Relaxed structures: amorphous Ge50S25Se25

A learned potential made each cell by melting and quenching, and DFT then relaxed it at 0 K.

A cell of the glass, with its volume free (Ge50S25Se25), relaxed in r2SCAN+rVV10:
100
Lattice="13.6493 0 0 0 13.6493 0 0 0 13.6493" pbc="T T T"
Ge 12.506 3.068 0.114
Ge 1.941 10.975 0.195
Ge 7.352 2.421 0.385
Se 8.971 4.491 0.407
Se 5.33 8.211 0.655
S 0.814 4.157 0.773
Ge 10.345 7.572 1.097
Ge 7.988 6.528 1.426
Se 9.092 10.931 1.626
Ge 3.308 1.391 1.723
Ge 10.971 12.736 1.828
S 6.05 12.752 1.851
Ge 10.889 3.766 2.006
Se 5.142 4.902 1.976
S 9.238 0.787 2.207
Ge 5.572 2.533 2.231
S 12.799 10.385 2.164
Se 11.97 6.061 2.3
Ge 10.779 9.514 2.53
Ge 4.121 8.518 2.61
Ge 1.675 3.089 2.671
Se 2.908 10.638 2.726
Se 2.234 7.129 2.786
Ge 7.955 12.657 3.294
Ge 3.183 5.006 3.38
Ge 4.542 12.366 3.41
Se 13.163 2.566 3.692
S 3.055 0.304 3.766
Se 8.419 5.852 3.873
S 5.826 8.417 4.053
Ge 9.357 3.328 4.165
Ge 13.406 11.5 4.181
S 11.109 12.412 4.259
Se 6.616 1.908 4.388
Ge 10.678 6.516 4.382
Ge 10.89 8.968 4.926
Ge 10.993 0.895 5.249
S 5.52 11.83 5.339
Ge 4.242 5.089 5.606
Se 0.617 5.692 5.734
Se 13.008 9.533 5.736
Ge 4.755 7.456 5.765
Ge 13.064 3.669 5.887
Se 10.843 4.657 5.909
S 2.7 8.32 5.916
Ge 5.673 3.171 6.172
S 9.27 9.416 6.345
S 2.127 2.567 6.696
S 12.733 0.295 6.776
Se 1.999 12.063 6.771
Ge 4.216 12.914 6.832
Se 9.116 13.637 6.826
Se 7.755 3.873 7.118
Ge 2.372 4.885 7.184
Ge 4.144 1.668 7.554
S 5.465 8.013 7.818
Ge 11.224 12.386 7.82
Ge 13.575 2.197 8.023
Ge 3.162 8.285 8.143
Ge 10.806 9.32 8.146
Ge 8.713 1.866 8.298
Ge 2.903 10.756 8.576
S 4.993 11.709 8.615
S 9.984 7.137 8.99
Ge 7.155 5.695 9.094
Se 6.685 0.986 9.248
Se 13.502 7.119 9.183
Ge 2.107 6.293 9.361
S 5.071 4.546 9.578
S 3.444 1.553 9.7
S 11.491 3.76 9.764
Se 8.949 10.447 9.823
Ge 1.359 0.415 9.897
S 11.461 13.337 9.954
Ge 6.093 9.328 10.403
Ge 9.854 2.341 10.532
Ge 6.282 2.969 10.557
S 8.199 4.116 10.744
Se 2.084 11.665 10.658
Ge 9.355 8.197 10.802
S 1.086 3.783 10.881
S 3.856 8.575 11.064
Ge 10.354 11.859 11.215
Ge 4.376 12.874 11.182
Ge 13.021 6.854 11.515
Ge 12.676 4.362 11.586
Se 7.276 7.431 11.631
Ge 3.06 6.321 11.783
Se 12.018 10.567 12.345
Se 5.897 11.072 12.276
Ge 1.636 1.067 12.388
Se 8.643 12.909 12.442
Ge 11.201 8.304 12.451
S 5.569 2.355 12.562
Ge 2.508 3.494 12.812
S 1.141 7.326 12.76
Ge 4.031 9.754 13.011
Ge 9.539 1.325 13.35
Se 13.086 0.773 13.414
S 3.038 13.044 13.459

A cell of the glass, with its volume free (Ge50S25Se25), relaxed in r2SCAN+rVV10:
100
Lattice="13.5366 0 0 0 13.5366 0 0 0 13.5366" pbc="T T T"
Se 3.978 1.676 0.253
S 8.954 0.045 0.555
Ge 8.56 2.469 0.551
Ge 2.703 13.268 0.566
Ge 6.154 12.155 0.704
Ge 8.344 5.792 1.012
Ge 11.225 0.437 1.068
Ge 0.964 3.006 1.11
Se 3.658 8.112 1.115
Ge 4.34 5.621 1.271
S 3.991 11.597 1.28
Se 9.859 9.594 1.453
S 13.44 7.976 1.596
Ge 12.295 4.198 1.743
Se 1.064 0.18 2.224
Se 6.845 2.813 2.251
S 6.385 6.249 2.346
Ge 13.267 11.581 2.26
Ge 8.1 12.324 2.415
Ge 9.737 7.411 2.485
Ge 5.856 8.577 2.45
Ge 12.18 6.53 2.786
Ge 1.852 7.633 2.793
Se 10.7 2.915 3.085
Se 11.166 12.745 3.241
S 1.546 3.661 3.33
Ge 7.294 0.888 3.6
Ge 3.201 5.225 3.638
Ge 3.5 1.747 3.831
Ge 12.04 1.264 4.546
Se 1.976 9.936 4.472
S 4.775 3.721 4.633
S 8.844 8.324 4.606
S 11.704 9.668 4.572
Ge 5.226 11.59 4.551
S 5.033 8.168 4.708
S 5.401 0.466 4.832
Ge 9.215 4.505 4.78
Se 13.175 5.999 5.04
Ge 8.323 2.217 5.423
S 7.5 11.503 5.357
Ge 2.038 6.091 5.637
Ge 13.477 10.294 5.728
Ge 6.923 7.847 5.854
S 10.204 1.01 6.229
S 2.63 1.451 6.167
Ge 10.596 8.549 6.208
Ge 0.624 2.783 6.252
Se 7.046 5.548 6.422
Ge 2.376 8.409 6.357
Se 13.228 12.505 6.355
Ge 4.134 3.161 6.804
S 10.627 4.437 6.757
Se 4.233 11.668 6.931
Ge 6.55 2.192 7.326
Ge 12.267 6.848 7.337
Ge 6.611 11.676 7.383
Ge 2.036 4.502 7.517
S 0.319 8.925 7.483
Se 9.902 10.339 7.69
Ge 6.587 9.273 7.877
Ge 4.102 9.114 8.007
Ge 10.683 2.396 8.083
S 13.207 1.583 8.231
Ge 8.855 5.589 8.186
Ge 0.841 12.802 8.59
Ge 6.795 0.159 8.803
Se 4.434 6.721 8.917
Se 7.45 3.68 9.115
Ge 2.06 6.149 9.406
S 8.803 0.205 9.734
Se 7.479 8.038 9.692
Ge 9.644 9.101 9.724
S 2.954 10.039 9.689
Se 12.921 4.73 9.939
S 11.275 7.626 9.915
S 12.583 12.029 9.858
Ge 0.228 2.549 10.237
Se 4.951 13.346 10.293
Se 2.559 2.372 10.53
Ge 8.955 2.312 10.688
Ge 2.24 8.235 10.913
Ge 2.76 4.667 11.263
Ge 4.788 7.516 11.322
S 9.613 10.506 11.452
Ge 13.276 12.831 11.8
Se 4.996 5.076 11.918
S 0.546 9.244 11.934
Se 12.548 1.581 12.035
Se 2.04 12.397 11.988
S 7.021 2.266 12.223
Ge 12.817 5.778 12.189
Ge 12.043 8.187 12.165
Ge 5.711 0.449 12.51
S 8.186 7.168 12.675
Ge 8.48 9.347 13.066
S 6.404 10.204 13.064
Se 11.055 4.528 13.236
Se 1.455 5.246 13.291
Se 12.039 11.73 13.525

A cell of the glass, with its volume free (Ge50S25Se25), relaxed in r2SCAN+rVV10:
100
Lattice="13.6552 0 0 0 13.6552 0 0 0 13.6552" pbc="T T T"
Ge 8.944 0.299 0.073
Ge 0.11 3.558 0.312
S 6.234 5.511 0.423
Se 5.922 1.878 0.507
Ge 9.842 4.625 0.475
Ge 1.452 6.575 1.071
S 9.886 6.927 1.159
Ge 12.559 1.641 1.322
Se 13.218 12.994 1.264
Se 4.44 8.365 1.521
S 7.917 9.532 1.636
Ge 5.849 10.276 1.643
Ge 2.403 9.554 1.845
Ge 11.156 11.967 1.856
S 0.214 4.927 2.117
Se 8.008 0.301 2.276
S 11.565 9.822 2.252
Ge 7.83 7.235 2.362
Ge 3.024 3.505 2.5
Ge 5.156 2.308 2.675
S 0.962 8.144 2.726
S 10.217 4.133 2.883
Ge 11.224 6.373 3.093
Se 2.583 11.499 3.163
S 1.795 1.772 3.405
Ge 11.731 2.513 3.491
Ge 4.942 11.547 3.551
Ge 9.68 12.88 3.591
Se 6.721 3.835 3.662
Se 3.352 5.414 3.843
Ge 5.231 0.264 4.181
Ge 10.562 9.594 4.267
Se 9.313 7.599 4.481
S 8.968 11.079 4.695
Ge 8.253 2.336 4.939
Ge 10.943 0.761 4.987
S 12.759 13.015 5.086
Se 12.944 3.688 5.166
S 7.064 0.358 5.437
Ge 1.141 2.253 5.547
Ge 4.944 4.393 5.514
S 3.507 0.122 5.716
Se 12.463 9.31 5.69
Se 5.548 10.563 5.722
S 5.997 6.554 5.926
Ge 4.162 8.047 6.418
S 11.185 5.816 6.632
Ge 0.252 0.237 6.804
Ge 3.967 11.941 6.936
Se 2.07 3.871 7.035
Se 2.179 10.397 7.081
Se 7.765 3.545 7.17
Ge 10.501 1.432 7.312
Ge 10.212 3.927 7.439
Ge 12.105 10.51 7.713
Se 10.053 11.625 7.894
S 8.534 8.03 8.078
Ge 6.733 6.375 8.225
Ge 0.578 11.784 8.157
Ge 8.134 1.184 8.315
Ge 5.124 1.213 8.357
Ge 10.48 6.922 8.439
Se 12.511 1.148 8.512
Ge 3.098 6.789 8.732
Se 5.094 8.353 8.777
Ge 2.999 2.641 8.907
S 4.496 12.664 8.963
Ge 11.861 8.714 9.475
S 0.078 5.446 9.572
Se 9.941 4.905 9.693
Ge 3.671 4.71 10.17
S 1.94 8.299 10.199
S 9.097 1.818 10.368
Ge 12.25 3.875 10.435
Ge 8.102 8.836 10.434
S 0.485 11.835 10.402
Ge 10.383 12.072 10.352
Se 1.403 1.731 10.48
Se 6.025 4.061 10.572
Ge 13.563 7.336 10.699
S 7.934 12.152 10.685
Ge 5.439 1.639 10.827
S 10.396 9.57 10.972
Ge 2.546 11.582 11.418
Ge 7.656 0.588 11.581
S 8.312 6.91 11.702
Ge 3.422 9.121 11.944
Ge 6.06 6.56 12.037
Ge 3.229 1.536 12.064
S 2.891 5.239 12.245
Ge 7.918 10.511 12.704
Ge 12.016 4.835 12.75
Se 12.955 7.091 13.018
Ge 7.38 3.782 13.151
Se 2.664 13.215 13.226
Se 1.43 9.932 13.274
Se 10.73 1.851 13.411
Se 5.847 11.644 13.363
S 9.961 11.938 13.521
Ge 2.542 3.397 13.551

A cell of the glass, with its volume free (Ge50S25Se25), relaxed in r2SCAN+rVV10:
100
Lattice="13.5998 0 0 0 13.5998 0 0 0 13.5998" pbc="T T T"
Se 4.624 10.455 0.135
S 11.513 12.733 0.306
Ge 4.801 12.993 0.263
S 3.428 2.269 0.492
Ge 7.111 8.422 0.503
Ge 7.371 12.529 0.548
Ge 0.673 10.287 0.624
S 8.522 6.595 0.815
Ge 12.974 1.207 1.09
Ge 12.224 5.351 1.128
S 10.52 3.607 1.213
Se 10.757 9.124 1.173
Ge 4.954 3.602 1.34
Se 1.337 13.366 1.461
Ge 12.144 11.008 1.602
Se 7.011 2.441 1.724
Ge 5.278 7.208 1.682
Ge 2.878 10.076 1.681
S 3.039 7.784 1.799
Se 0.533 4.011 1.861
Ge 8.559 9.791 1.995
S 8.333 11.919 2.53
Ge 2.775 1.404 2.579
S 4.553 13.3 2.772
Ge 8.944 6.716 3.041
Ge 10.159 2.303 3.311
Ge 11.336 6.154 3.347
S 12.107 0.87 3.38
S 4.178 4.201 3.367
Ge 3.286 11.579 3.6
Ge 5.525 5.94 3.863
S 8.246 8.648 3.899
Ge 12.836 11.254 3.922
Se 0.57 9.168 4.001
Ge 0.093 3.814 4.177
Se 7.728 5.052 4.205
Se 4.988 10.255 4.564
Ge 0.451 1.36 4.689
Se 11.294 4.12 4.736
Ge 12.888 7.34 4.914
Ge 1.222 12.455 4.853
Se 10.878 11.166 5.21
S 6.208 2.256 5.335
Se 1.016 5.647 5.346
Ge 6.23 13.55 5.863
Ge 4.657 6.397 6.223
S 2.96 7.768 6.623
S 2.673 2.612 6.67
Ge 3.708 9.954 6.656
Se 10.904 1.206 7.004
S 7.688 10.385 6.999
Ge 13.192 1.447 7.1
S 10.038 7.525 7.126
Ge 12.244 10.601 7.131
Ge 1.172 11.348 7.143
Ge 12.234 8.127 7.155
Ge 7.113 2.641 7.296
S 4.348 13.102 7.394
Ge 4.08 4.228 7.483
S 6.383 7.205 7.538
Se 8.716 4.347 7.612
S 7.746 0.561 7.806
Ge 5.809 9.492 7.95
Ge 2.968 0.994 8.224
Ge 9.129 9.231 8.248
Se 0.758 13.44 8.542
S 13.51 3.432 8.554
S 5.535 3.151 8.807
S 2.919 5.355 9.049
Ge 0.079 7.07 9.012
Se 10.704 10.811 9.043
Ge 9.754 0.51 9.181
Ge 9.503 3.067 9.484
Ge 6.577 6.156 9.807
S 0.542 9.375 9.764
Ge 11.792 3.655 10.044
Ge 1.744 3.754 10.011
S 3.566 11.203 10.045
Ge 5.799 10.793 10.129
Se 8.39 8.048 10.312
Se 2.922 1.774 10.517
Se 11.563 7.177 10.465
Ge 7.676 12.621 10.5
S 4.919 7.489 10.9
Ge 2.408 9.68 11.257
Ge 12.473 9.272 11.415
Se 6.521 1.008 11.526
S 8.974 4.159 11.503
Se 11.859 1.708 11.611
Ge 6.493 8.978 11.669
Ge 12.183 12.012 11.709
Ge 12.2 5.229 11.934
Se 1.089 4.794 12.026
Se 1.092 11.644 12.271
Se 8.527 11.289 12.436
Ge 9.894 2.57 12.814
Ge 2.568 7.294 12.753
Se 0.131 8.089 13.329
Ge 7.901 1.193 13.463
Se 5.1 5.509 13.552

A cell of the glass, with its volume free (Ge50S25Se25), relaxed in r2SCAN+rVV10:
100
Lattice="13.6054 0 0 0 13.6054 0 0 0 13.6054" pbc="T T T"
Ge 0.441 3.682 0.032
Ge 5.964 3.019 0.27
Ge 3.138 0.095 0.394
S 2.701 11.332 0.521
Ge 0.243 11.803 0.516
Se 8.681 7.458 0.575
S 4.204 8.226 0.607
Ge 2.115 7.12 0.827
S 12.999 9.589 0.992
Ge 10.42 4.835 1.255
Se 3.651 3.104 1.58
S 8.2 0.354 2.009
Ge 6.202 12.955 2.034
S 7.256 3.397 2.148
Se 6.605 10.606 2.055
S 11.178 2.628 2.171
Ge 13.375 3.242 2.341
Ge 6.763 5.621 2.341
Ge 1.349 9.461 2.664
Ge 4.39 9.587 2.734
Se 0.791 11.835 3.11
Se 10.48 11.388 3.233
S 0.965 1.671 3.316
Ge 4.32 4.831 3.288
Se 13.414 5.332 3.459
Se 4.614 0.131 3.587
S 10.353 6.763 3.8
Ge 8.474 1.133 4.123
Se 5.712 7.925 4.112
Se 12.937 8.776 4.188
Ge 8.699 9.676 4.184
Ge 10.198 2.987 4.34
Ge 8.722 5.185 4.266
Ge 1.98 5.16 4.446
Ge 12.553 11.217 4.742
Ge 6.084 1.479 4.933
Ge 9.546 12.729 5.114
S 5.199 3.66 5.179
S 2.28 7.188 5.434
S 7.553 11.517 5.402
Ge 0.504 1.819 5.52
Se 3.569 10.568 5.688
S 1.726 13.586 5.884
Ge 11.651 1.678 6.009
Ge 10.496 6.997 6.009
Ge 0.277 7.91 6.217
Ge 5.301 8.979 6.188
S 1.603 3.763 6.299
Se 10.283 9.355 6.378
Se 8.554 5.848 6.642
Se 12.503 6.127 6.963
Ge 11.214 12.912 7.008
Se 5.905 0.636 7.118
Ge 3.824 3.996 7.173
Ge 6.964 10.377 7.387
S 9.078 0.08 7.732
S 5.307 7.301 7.661
S 0.35 9.411 7.846
Se 11.298 3.169 7.871
Ge 3.413 11.151 8.017
Ge 2.386 13.518 8.046
Ge 4.097 1.722 8.23
Ge 3.231 6.504 8.277
Ge 8.83 9.003 8.432
Ge 2.436 8.995 8.751
S 5.527 11.378 8.821
Ge 9.718 1.783 8.963
S 0.37 0.284 9.084
Se 10.705 10.501 9.598
Se 7.898 3.035 9.718
S 1.637 3.567 10.082
Ge 7.808 6.52 10.085
Se 4.478 5.952 10.429
Se 10.474 6.738 10.366
S 10.934 0.863 10.635
Ge 4.865 1.844 10.616
Ge 1.168 1.495 10.768
Se 7.701 12.512 10.829
S 7.085 8.618 10.904
Ge 10.052 12.464 10.972
Ge 2.302 9.455 11.185
Ge 3.584 3.925 11.263
Se 3.146 0.201 11.353
Ge 11.185 4.455 11.375
S 0.406 10.799 11.409
Ge 10.638 8.9 11.538
Ge 7.192 1.474 11.697
Se 1.172 7.399 12.038
Ge 12.999 9.055 12.403
Ge 7.844 5.846 12.539
Ge 8.397 9.277 12.593
Se 13.39 1.585 12.702
Ge 4.259 10.139 12.755
Se 9.242 3.814 12.905
Se 10.719 11.928 13.15
S 12.362 5.284 13.347
Ge 8.148 11.725 13.323
Ge 2.751 4.696 13.514
S 5.839 5.39 13.54
S 5.425 13.406 13.589

A cell of the glass, with its volume free (Ge50S25Se25), relaxed in r2SCAN+rVV10:
100
Lattice="13.582 0 0 0 13.582 0 0 0 13.582" pbc="T T T"
Ge 9.246 5.397 0.043
Se 10.99 3.814 0.193
Ge 9.692 1.646 0.303
Se 11.942 0.485 0.355
Se 3.446 7.829 0.57
S 7.354 8.591 0.658
Se 0.356 10.974 0.725
S 11.093 8.374 0.986
Ge 11.683 11.778 1.012
Ge 3.325 5.541 1.051
Ge 9.117 7.41 1.402
S 5.661 0.582 1.692
S 1.247 5.175 1.819
Se 1.96 1.249 2.003
Ge 0.618 7.637 2.13
Ge 5.165 10.777 2.194
Ge 7.258 12.538 2.469
S 4.759 4.797 2.609
Ge 7.481 2.988 2.701
Ge 4.245 8.485 2.751
S 9.263 1.354 2.901
Ge 3.89 0.228 2.952
S 3.323 11.683 3.16
Se 12.634 2.905 3.424
S 12.313 6.504 3.447
Ge 11.242 11.346 3.418
Ge 5.786 6.675 3.464
Se 9.091 10.35 3.512
Ge 8.281 6.826 3.613
Se 9.024 4.605 3.925
Ge 0.937 1.616 4.078
Se 2.292 8.105 4.127
Se 12.943 9.932 4.321
Ge 13.497 4.921 4.677
Ge 10.51 2.058 4.852
S 6.66 12.831 4.903
S 6.294 2.645 4.967
Ge 11.419 13.281 4.953
Ge 4.424 1.36 5.093
Ge 9.341 8.531 5.116
Ge 2.675 5.587 5.161
Ge 11.779 8.011 5.169
Se 5.741 9.618 5.169
Se 0.272 13.291 5.449
Se 2.491 2.819 5.484
Ge 7.921 1.012 5.823
Se 5.385 5.953 5.766
S 12.257 4.811 6.64
S 10.221 12.303 6.621
Ge 9.956 5.671 6.697
Ge 6.484 11.383 6.764
Ge 5.35 8.085 6.889
Ge 8.369 9.757 7.154
Ge 12.983 7.006 7.348
Ge 4.53 0.573 7.439
S 9.032 3.598 7.544
S 3.584 12.113 7.481
Ge 0.483 1.346 7.704
Ge 2.725 6.06 7.845
Se 3.204 8.486 7.795
Ge 0.133 10.86 7.967
Se 6.825 0.83 8.139
Ge 6.599 3.582 8.065
S 11.878 1.792 8.321
S 7.042 8.187 8.328
Ge 11.267 11.566 8.52
Se 10.897 6.964 8.749
S 3.427 1.908 8.868
S 0.709 12.924 9.028
S 4.483 5.409 9.156
Se 9.424 10.254 9.267
S 1.036 5.876 9.359
Ge 3.252 11.703 9.707
Ge 11.293 0.186 9.751
Ge 9.523 3.453 9.827
Ge 1.374 9.879 10.072
S 5.636 11.352 10.148
S 7.245 3.717 10.358
Ge 3.233 0.475 10.605
Ge 11.312 5.268 10.607
Se 9.326 1.146 10.65
Ge 1.812 7.436 10.868
Ge 4.214 6.464 11.205
Ge 13.243 13.349 11.23
Ge 7.049 5.904 11.347
S 11.833 9.938 11.34
Ge 5.792 9.265 11.379
S 9.522 6.479 11.62
Se 1.381 1.346 11.821
S 5.049 0.942 11.878
Ge 0.157 11.024 11.938
Ge 5.752 12.462 12.16
Se 0.109 7.068 12.52
Ge 8.105 9.897 12.509
Se 3.217 4.422 12.551
Ge 0.548 4.684 13.032
Se 7.929 12.314 13.027
Ge 10.544 10.064 13.16
Se 4.437 10.767 13.221
Se 7.017 4.642 13.508
